Relaxed structures: Im-3m Na(110) on Cmcm CaAg(010)

12 cells of Na(110) on 8 of CaAg(010), with [2-2-1] along [101]; the film is strained by +2.6% and −1.9% in the plane and −0.7% along its normal. The learned potential PET-MAD placed the film on the substrate, for up to three pairs of terminations. DFT then relaxed up to 6 Å on each side of the interface, with the rest of the substrate held and the rest of the film rigid, and the same atoms of each slab alone.

The interface (Ag48Ca48Na48), relaxed in r2SCAN+rVV10:
144
Lattice="-7.9589 9.3906 0 -11.9383 -4.6953 0 0 0 40.32" pbc="T T F"
Ca -11.936 -3.52 7.204
Ca -15.916 1.175 7.204
Ca -11.936 1.175 7.204
Ca -7.957 1.175 7.204
Ca -3.978 1.175 7.204
Ca -15.916 5.87 7.204
Ca -11.936 5.87 7.204
Ca -7.957 5.87 7.204
Ag -13.93 -1.172 7.978
Ag -9.95 -1.172 7.978
Ag -5.971 -1.172 7.978
Ag -17.909 3.523 7.978
Ag -13.93 3.523 7.978
Ag -9.95 3.523 7.978
Ag -5.971 3.523 7.978
Ag -9.95 8.218 7.978
Ag -9.948 -3.521 9.597
Ag -13.928 1.174 9.597
Ag -9.948 1.174 9.597
Ag -5.969 1.174 9.597
Ag -1.99 1.174 9.597
Ag -13.928 5.869 9.597
Ag -9.948 5.869 9.597
Ag -5.969 5.869 9.597
Ca -11.941 -1.174 10.36
Ca -7.962 -1.174 10.36
Ca -3.983 -1.174 10.36
Ca -15.921 3.521 10.36
Ca -11.941 3.521 10.36
Ca -7.962 3.521 10.36
Ca -3.983 3.521 10.36
Ca -7.962 8.216 10.36
Ca -9.949 -3.521 12.767
Ca -13.928 1.174 12.767
Ca -9.949 1.174 12.767
Ca -5.969 1.174 12.767
Ca -1.99 1.174 12.767
Ca -13.928 5.869 12.767
Ca -9.949 5.869 12.767
Ca -5.969 5.869 12.767
Ag -11.938 -1.174 13.543
Ag -7.959 -1.174 13.543
Ag -3.979 -1.174 13.543
Ag -15.918 3.522 13.543
Ag -11.938 3.522 13.543
Ag -7.959 3.522 13.543
Ag -3.979 3.522 13.543
Ag -7.959 8.217 13.543
Ag -11.938 -3.521 15.191
Ag -15.918 1.174 15.191
Ag -11.938 1.174 15.191
Ag -7.959 1.174 15.191
Ag -3.979 1.174 15.191
Ag -15.918 5.869 15.191
Ag -11.938 5.869 15.191
Ag -7.959 5.869 15.191
Ca -13.928 -1.174 15.967
Ca -9.949 -1.174 15.967
Ca -5.969 -1.174 15.967
Ca -17.907 3.522 15.967
Ca -13.928 3.522 15.967
Ca -9.949 3.522 15.967
Ca -5.969 3.522 15.967
Ca -9.949 8.217 15.967
Ca -11.924 -3.531 18.396
Ca -15.928 1.175 18.364
Ca -11.919 1.164 18.381
Ca -7.969 1.163 18.391
Ca -3.975 1.185 18.389
Ca -15.916 5.894 18.403
Ca -11.937 5.874 18.366
Ca -7.96 5.884 18.389
Ag -13.913 -1.184 19.114
Ag -5.927 -1.162 19.145
Ag -17.87 3.531 19.134
Ag -13.925 3.531 19.105
Ag -9.962 3.513 19.114
Ag -5.988 3.53 19.115
Ag -9.973 8.227 19.134
Ag -9.957 -1.175 19.161
Ag -13.96 1.171 20.781
Ag -13.86 5.883 20.843
Ag -10.021 5.871 20.834
Ag -9.97 -3.522 20.922
Ag -9.92 1.165 20.912
Ag -6.013 1.198 20.86
Ag -1.944 1.174 20.871
Ag -5.92 5.878 20.88
Ca -3.996 3.514 21.449
Ca -7.929 8.147 21.448
Ca -11.976 -1.166 21.507
Ca -7.922 -1.19 21.485
Ca -11.951 3.458 21.465
Ca -15.871 3.575 21.494
Ca -8.004 3.576 21.453
Ca -3.957 -1.101 21.56
Na -14.189 1.308 23.989
Na -9.64 6.284 24.049
Na -7.063 1.166 24.05
Na -13.531 5.327 24.058
Na -12.488 -3.862 24.163
Na -8.847 -2.975 24.229
Na -6.206 4.746 24.239
Na -10.166 2.894 24.447
Na -17.645 3.216 24.512
Na -10.961 -0.289 24.618
Na -3.338 2.382 24.592
Na -4.538 -0.876 24.959
Na -15.36 4.08 27.138
Na -16.288 0.616 27.218
Na -12.373 2.232 27.205
Na -8.309 3.813 27.213
Na -11.407 5.697 27.215
Na -10.431 -3.31 27.308
Na -6.617 -1.856 27.293
Na -13.276 -1.262 27.254
Na -5.447 1.805 27.343
Na -7.496 7.237 27.259
Na -2.317 -0.115 27.365
Na -9.231 0.325 27.351
Na -12.364 -4.069 30.18
Na -8.385 -2.504 30.18
Na -4.405 -0.939 30.18
Na -11.369 -0.547 30.18
Na -7.39 1.018 30.18
Na -14.354 1.409 30.18
Na -3.41 2.583 30.18
Na -10.374 2.974 30.18
Na -17.338 3.366 30.18
Na -6.395 4.539 30.18
Na -13.359 4.931 30.18
Na -9.379 6.496 30.18
Na -10.374 -3.282 33.116
Na -6.395 -1.717 33.116
Na -13.359 -1.326 33.116
Na -2.415 -0.152 33.116
Na -9.379 0.239 33.116
Na -16.343 0.631 33.116
Na -5.4 1.805 33.116
Na -12.364 2.196 33.116
Na -8.384 3.761 33.116
Na -15.348 4.152 33.116
Na -11.369 5.717 33.116
Na -7.389 7.282 33.116

The strained slab of Im-3m Na(110) alone (Na48), relaxed in r2SCAN+rVV10:
48
Lattice="-7.9589 9.3906 0 -11.9383 -4.6953 0 0 0 22.4" pbc="T T F"
Na -12.357 -4.057 6.832
Na -8.374 -2.513 6.825
Na -4.418 -0.933 6.849
Na -11.354 -0.532 6.822
Na -7.402 1.021 6.82
Na -14.348 1.408 6.834
Na -17.344 3.359 6.825
Na -6.402 4.536 6.829
Na -3.409 2.586 6.862
Na -10.353 2.985 6.853
Na -13.347 4.92 6.867
Na -9.383 6.512 6.855
Na -10.365 -3.276 9.715
Na -6.4 -1.741 9.717
Na -13.355 -1.351 9.725
Na -2.421 -0.161 9.717
Na -9.373 0.245 9.716
Na -16.346 0.604 9.711
Na -5.413 1.778 9.715
Na -12.368 2.178 9.721
Na -8.383 3.776 9.725
Na -15.356 4.135 9.714
Na -11.369 5.707 9.733
Na -7.386 7.294 9.723
Na -12.364 -4.069 12.644
Na -8.385 -2.504 12.644
Na -4.405 -0.939 12.644
Na -11.369 -0.547 12.644
Na -7.39 1.018 12.644
Na -14.354 1.409 12.644
Na -3.41 2.583 12.644
Na -10.374 2.974 12.644
Na -17.338 3.366 12.644
Na -6.395 4.539 12.644
Na -13.359 4.931 12.644
Na -9.379 6.496 12.644
Na -10.374 -3.282 15.58
Na -6.395 -1.717 15.58
Na -13.359 -1.326 15.58
Na -2.415 -0.152 15.58
Na -9.379 0.239 15.58
Na -16.343 0.631 15.58
Na -5.4 1.805 15.58
Na -12.364 2.196 15.58
Na -8.384 3.761 15.58
Na -15.348 4.152 15.58
Na -11.369 5.717 15.58
Na -7.389 7.282 15.58
